Relaxed structures from a DFT study of gaseous RuFCl; name: chlorofluororuthenium

They can include metastable forms and fragments. An ion may have rearranged or come apart. Learned potentials proposed many of the starting structures.

The neutral form of RuFCl (1 Cl, 1 F and 1 Ru atoms, quintet), relaxed in ωB97X-D3(BJ):
3
pbc="F F F"
Ru -0.069 -0.09 -0.027
F -1.205 -1.508 -0.52
Cl 1.275 1.598 0.547

The cation of RuFCl (1 Cl, 1 F and 1 Ru atoms, charge +1, quartet), relaxed in ωB97X-D3(BJ):
3
pbc="F F F"
Ru 0.47 -0.401 -0.32
F -1.172 -1.068 -0.307
Cl 0.702 1.469 0.627

The anion of RuFCl (1 Cl, 1 F and 1 Ru atoms, charge -1, quartet), relaxed in ωB97X-D3(BJ):
3
pbc="F F F"
Ru 0.022 0.09 -0.06
F 0.412 1.688 -1.139
Cl -0.435 -1.779 1.2
